Relaxed structures: amorphous C90N5Si5 at 3.523 g/cm³

A learned potential made each cell by melting and quenching, and DFT then relaxed it at 0 K.

A cell of the glass, at a fixed density (C88N4Si5), relaxed in r2SCAN+rVV10:
97
Lattice="8.391 0 0 0 8.391 0 0 0 8.391" pbc="T T T"
C 3.729 2.357 0.066
N 6.64 3.359 0.141
C 3.079 5.982 0.205
C 5.628 6.363 0.193
C 0.343 7.116 0.186
C 2.583 0.281 0.349
C 5.34 0.435 0.368
C 1.558 4.159 0.371
C 1.187 2.56 0.498
C 3.05 4.483 0.536
C 6.352 7.711 0.486
C 7.133 2.094 0.673
C 5.417 3.859 0.718
C 4.006 8.124 0.745
C 2.493 1.77 0.805
C 8.14 5.86 0.985
C 1.544 7.646 1.057
C 4.818 2.511 1.222
C 5.87 1.5 1.276
C 1.049 5.252 1.425
C 5.59 5.328 1.408
C 2.237 6.353 1.401
C 0.007 2.313 1.515
C 6.583 7.502 1.922
C 6.964 6.033 2.042
C 3.333 4.112 2.085
C 2.784 1.724 2.241
C 3.92 7.844 2.235
N 0.249 0.96 2.309
C 3.938 2.657 2.377
C 4.347 5.246 2.42
C 1.325 8.205 2.441
C 7.378 0.238 2.648
C 3.326 6.456 2.561
C 6.13 1.024 2.654
C 8.18 3.426 2.694
C 2.807 0.368 2.821
C 0.848 4.69 2.753
C 5.341 8.035 2.767
C 2.144 3.993 3.027
Si 1.287 2.307 3.151
C 6.912 3.367 3.335
C 6.109 2.177 3.643
C 7.225 5.795 3.555
C 4.616 2.488 3.734
C 0.351 5.737 3.722
C 0.657 7.364 3.667
C 4.943 4.982 3.821
C 7.721 8.018 3.93
C 6.429 4.632 3.993
C 5.43 7.517 4.149
C 3.113 6.453 4.162
C 2.887 0.592 4.315
C 4.256 3.754 4.436
C 2.752 3.934 4.398
C 6.788 6.97 4.387
C 4.551 6.322 4.501
C 4.109 1.327 4.714
C 1.718 1.55 4.701
C 6.51 1.364 5.021
C 2.455 5.278 4.96
C 2.641 7.658 5.028
C 5.282 0.381 5.054
C 7.727 0.585 5.072
C 0.91 5.374 5.079
C 1.183 7.644 5.093
C 2.268 2.786 5.379
C 0.756 0.664 5.518
C 6.49 4.472 5.478
N 4.529 3.291 5.827
C 3.637 2.218 5.904
C 4.502 6.106 5.938
Si 0.762 3.744 5.993
C 0.508 6.552 5.958
C 7.381 3.649 6.098
C 3.212 5.352 6.272
Si 7.118 7.286 6.326
C 5.491 5.143 6.428
C 5.399 8.246 6.44
C 2.985 7.611 6.543
Si 6.482 2.147 6.72
C 4.264 4.282 6.795
C 4.372 7.276 6.809
C 1.302 1.002 6.862
C 3.785 1.515 7.207
C 2.479 6.286 7.231
C 2.622 0.477 7.255
C 1.049 6.24 7.309
C 5.175 0.985 7.362
C 6.345 5.825 7.381
N 0.897 4.66 7.544
C 0.617 1.834 7.684
C 7.664 1.265 7.901
Si 7.56 4.708 7.955
C 7.609 8.058 8.062
C 4.098 3.804 8.179
C 4.287 6.856 8.319

A cell of the glass, at a fixed density (C91N6Si5), relaxed in r2SCAN+rVV10:
102
Lattice="8.5315 0 0 0 8.5315 0 0 0 8.5315" pbc="T T T"
C 5.713 8.203 0.138
C 8.208 0.136 0.444
C 1.086 0.885 0.409
C 5.661 1.977 0.462
C 8.029 2.799 0.462
C 3.039 4.872 0.55
C 8.089 7.133 0.628
N 3.492 8.351 0.602
C 8.282 4.298 0.74
C 5.406 6.891 0.719
Si 1.542 3.951 0.77
C 0.91 6.718 0.804
C 5.015 4.261 0.948
C 3.934 6.986 0.956
C 5.548 0.666 1.287
C 3.161 1.891 1.468
C 5.396 2.965 1.577
C 3.938 0.619 1.703
C 7.8 0.61 1.846
C 1.689 1.342 1.794
C 7.916 2.188 1.783
C 3.93 4.94 1.862
Si 6.945 6.589 1.92
C 1.248 6.189 1.964
C 7.841 4.812 2.093
C 3.812 6.402 2.327
C 4.122 2.685 2.44
N 1.465 3.567 2.444
C 6.396 0.428 2.488
C 0.685 2.432 2.495
C 6.69 2.783 2.474
C 2.405 6.389 2.749
C 0.139 5.803 2.766
C 0.204 0.001 2.906
C 1.462 0.458 2.912
C 7.026 4.104 2.977
C 3.678 4.012 3.058
C 6.209 7.497 3.25
C 3.718 0.4 3.408
C 6.511 1.663 3.459
C 4.817 6.776 3.516
C 2.315 3.663 3.562
C 4.191 1.816 3.677
N 0.307 2.298 3.882
C 1.903 6.562 3.964
C 2.348 0.794 4.055
C 8.141 0 4.244
C 6.473 4.537 4.25
C 0.618 5.82 4.153
C 7.755 1.439 4.28
C 5.466 1.984 4.407
C 2.894 2.204 4.367
C 5.198 5.546 4.363
C 4.054 7.767 4.377
C 4.325 4.314 4.463
C 7.06 7.495 4.528
C 1.389 4.391 4.621
C 0.531 3.24 4.786
C 5.544 3.462 4.861
C 2.629 7.207 4.986
C 8.054 6.366 5.102
C 1.961 0.049 5.363
C 0.471 0.052 5.478
C 7.141 5.186 5.477
C 4.872 8.254 5.613
C 5.493 1.139 5.68
C 3.442 4.024 5.743
C 5.76 5.96 5.734
C 7.929 1.504 5.768
C 3.309 2.516 5.836
C 6.102 7.403 5.767
C 2.182 4.717 5.915
C 0.02 2.856 6.063
C 2.457 6.236 6.169
C 0.113 7.373 6.246
N 6.799 1.065 6.435
C 5.41 3.367 6.408
C 4.722 2.072 6.495
C 7.673 4.118 6.495
C 2.578 0.429 6.796
C 3.938 8.102 6.83
C 4.342 4.283 6.877
C 4.871 5.653 6.882
C 2.505 1.997 6.958
C 1.192 6.616 6.958
C 1.191 2.76 7.08
C 3.655 6.537 7.073
N 1.585 4.159 7.162
C 6.557 3.556 7.27
Si 7.099 8.036 7.302
Si 0.141 5.182 7.592
C 4.502 0.156 8.033
C 4.585 1.658 7.952
N 7.416 6.36 8.025
C 6.801 2.6 8.249
C 3.906 3.876 8.335
C 1.784 7.051 8.278
C 2.108 8.502 8.255
C 0.82 2.34 8.449
C 3.383 2.391 8.378
Si 5.946 5.438 8.358
C 3.088 6.271 8.47

A cell of the glass, at a fixed density (C91N6Si5), relaxed in r2SCAN+rVV10:
102
Lattice="8.5315 0 0 0 8.5315 0 0 0 8.5315" pbc="T T T"
Si 2.429 6.516 0.198
C 6.212 6.942 0.207
C 5.766 8.432 0.214
C 6.508 2.785 0.253
C 4.228 8.457 0.285
C 7.733 6.65 0.399
C 8.039 2.921 0.692
C 2.315 1.377 1.004
N 2.74 4.852 0.979
C 3.91 7.136 1.02
C 7.95 0.721 1.105
C 8.266 4.329 1.126
C 5.312 6.385 1.221
C 3.65 0.942 1.29
C 4.294 2.301 1.256
C 5.4 4.866 1.305
C 6.38 0.669 1.434
C 5.855 2.117 1.394
Si 1.393 4.192 1.717
C 1.207 7.278 1.742
C 0.048 2.011 1.776
C 1.622 2.267 1.833
C 8.255 6.888 1.752
C 0.058 8.272 1.939
Si 3.961 4.649 2.446
C 6.138 4.367 2.54
C 3.843 7.405 2.495
C 3.886 2.846 2.596
C 5.332 7.147 2.607
C 3.638 0.367 2.74
C 6.124 2.799 2.743
C 7.543 4.703 2.663
C 6.021 8.523 2.763
C 2.511 2.663 2.878
C 7.939 6.117 2.978
C 1.559 7.14 3.219
C 8.462 0.308 3.348
C 8.407 1.848 3.303
C 1.393 4.802 3.413
C 4.888 0.733 3.487
C 4.95 2.299 3.522
C 2.938 6.684 3.497
C 5.341 4.979 3.705
N 2.791 5.165 3.68
C 0.701 6.072 3.735
C 2.541 0.72 3.777
C 7.237 2.564 3.787
C 5.626 6.425 3.87
C 7.135 8.308 3.882
C 1.237 8.442 3.909
C 7.77 3.976 4.034
N 7.073 6.785 4.07
C 2.243 2.189 4.184
N 0.837 2.426 4.325
C 0.661 3.859 4.416
C 3.394 7.17 4.805
C 5.077 0.087 4.926
C 5.291 2.693 4.923
C 2.941 0.06 5.041
C 4.881 7.089 5.017
C 6.483 0.449 5.115
C 6.66 2.004 5.093
C 5.549 4.281 5.06
C 7.049 4.627 5.274
C 0.515 6.066 5.255
C 7.553 6.19 5.379
C 1.469 8.44 5.383
C 2.913 2.771 5.468
Si 2.888 4.715 5.519
C 1.012 4.719 5.681
C 4.033 0.617 5.907
C 4.259 2.141 5.863
C 2.744 6.507 5.937
C 1.37 7.058 6.029
C 4.651 4.801 6.172
C 1.224 1.008 6.39
N 6.71 8.385 6.37
C 1.985 2.35 6.499
C 7.275 2.415 6.459
C 4.906 6.285 6.505
C 7.49 3.972 6.583
C 7.223 7.085 6.627
C 0.413 4.348 6.99
C 8.449 1.501 7.092
C 3.59 6.83 7.091
N 4.801 2.472 7.17
C 6.169 6.286 7.348
C 3.554 8.385 7.34
C 1.938 0.183 7.494
C 6.191 2.033 7.465
C 1.394 3.305 7.497
C 4.653 3.918 7.458
C 1.183 7.335 7.511
C 6.462 0.552 7.615
C 6.784 4.875 7.689
C 8.276 7.515 7.812
C 7.885 0.456 8.079
C 0.584 2.303 8.159
C 1.649 1.218 8.446
Si 3.18 3.4 8.422
C 5.787 4.153 8.512
C 8 5.227 8.485

A cell of the glass, at a fixed density (C91N6Si5), relaxed in r2SCAN+rVV10:
102
Lattice="8.5315 0 0 0 8.5315 0 0 0 8.5315" pbc="T T T"
C 4.368 3.32 0.045
C 1.97 2.394 0.082
C 2.399 4.755 0.29
C 3.933 7.948 0.414
Si 2.026 7.991 0.358
C 6.319 7.022 0.526
C 6.704 8.526 0.48
C 4.169 0.856 0.869
C 1.451 1.233 0.883
C 8.493 1.171 0.892
C 4.465 5.759 0.897
C 1.678 3.59 0.982
C 0.069 4.085 1.05
C 8.065 8.296 1.118
C 5.711 0.889 1.186
C 6.227 2.316 1.194
C 4.913 7.088 1.158
C 0.005 5.585 1.261
C 3.082 5.561 1.347
N 5.504 4.804 1.364
C 4.977 3.458 1.457
C 7.197 6.344 1.67
N 2.193 6.675 1.731
C 7.603 2.128 1.874
N 7.928 3.507 2.133
C 3.488 0.864 2.227
C 1.014 6.026 2.249
C 2.123 1.502 2.257
C 2.277 3.109 2.38
C 7.791 7.584 2.362
C 6.35 5.395 2.454
C 5.749 0.252 2.601
C 4.978 7.471 2.587
C 3.913 3.306 2.655
C 7.031 4.176 2.996
C 3.706 8.111 3.044
C 0.351 7.056 3.095
C 2.585 7.236 3.052
C 7.069 0.053 3.178
C 7.599 1.453 3.189
Si 4.73 1.593 3.413
C 5.409 6.165 3.385
C 1.51 0.969 3.525
Si 3.999 4.877 3.527
C 1.484 3.789 3.62
C 1.347 5.262 3.564
C 1.428 7.964 3.638
C 2.685 6.026 3.862
C 0.272 1.609 4.069
C 6.56 2.064 4.059
C 6.472 3.489 4.058
C 0.165 6.005 4.093
C 4.011 0.098 4.465
C 0.445 3.033 4.535
C 7.024 8.403 4.675
C 5.664 6.465 4.845
Si 2.811 1.579 4.897
C 1.83 3.201 4.92
C 6.527 1.119 5.127
N 1.407 7.771 5.098
C 8.018 6.103 5.202
C 3.271 6.318 5.234
C 6.917 7.081 5.34
C 4.555 7.452 5.261
C 6.29 3.921 5.472
C 3.983 4.932 5.48
Si 0.228 0.426 5.642
C 7.978 3.736 5.78
C 5.433 5.217 5.782
C 2.244 7.118 5.87
C 4.027 2.633 6.097
C 1.962 3.792 6.247
C 8.352 5.137 6.242
C 5.481 2.914 6.318
C 6.169 1.601 6.423
C 1.558 1.336 6.492
C 3.384 3.948 6.462
C 1.26 5.008 6.649
C 5.12 7.887 6.699
C 6.685 7.412 6.772
C 2.674 0.635 6.871
C 5.098 0.768 6.953
C 3.848 1.493 7.146
C 8.357 2.981 7.095
C 2.706 7.755 7.055
C 1.346 2.639 7.16
N 5.491 5.488 7.201
C 8.04 8.206 7.221
C 7.267 1.961 7.405
C 7.743 5.357 7.644
C 4.012 7.298 7.603
N 5.494 3.263 7.722
C 6.551 6.257 7.697
C 3.548 4.415 7.914
C 1.456 5.417 7.909
C 4.321 5.723 7.918
C 7.655 0.814 8.1
C 7.83 3.904 8.242
C 6.632 2.903 8.378
C 0.268 6.076 8.434
C 0.259 7.55 8.43
C 3.563 2.043 8.519
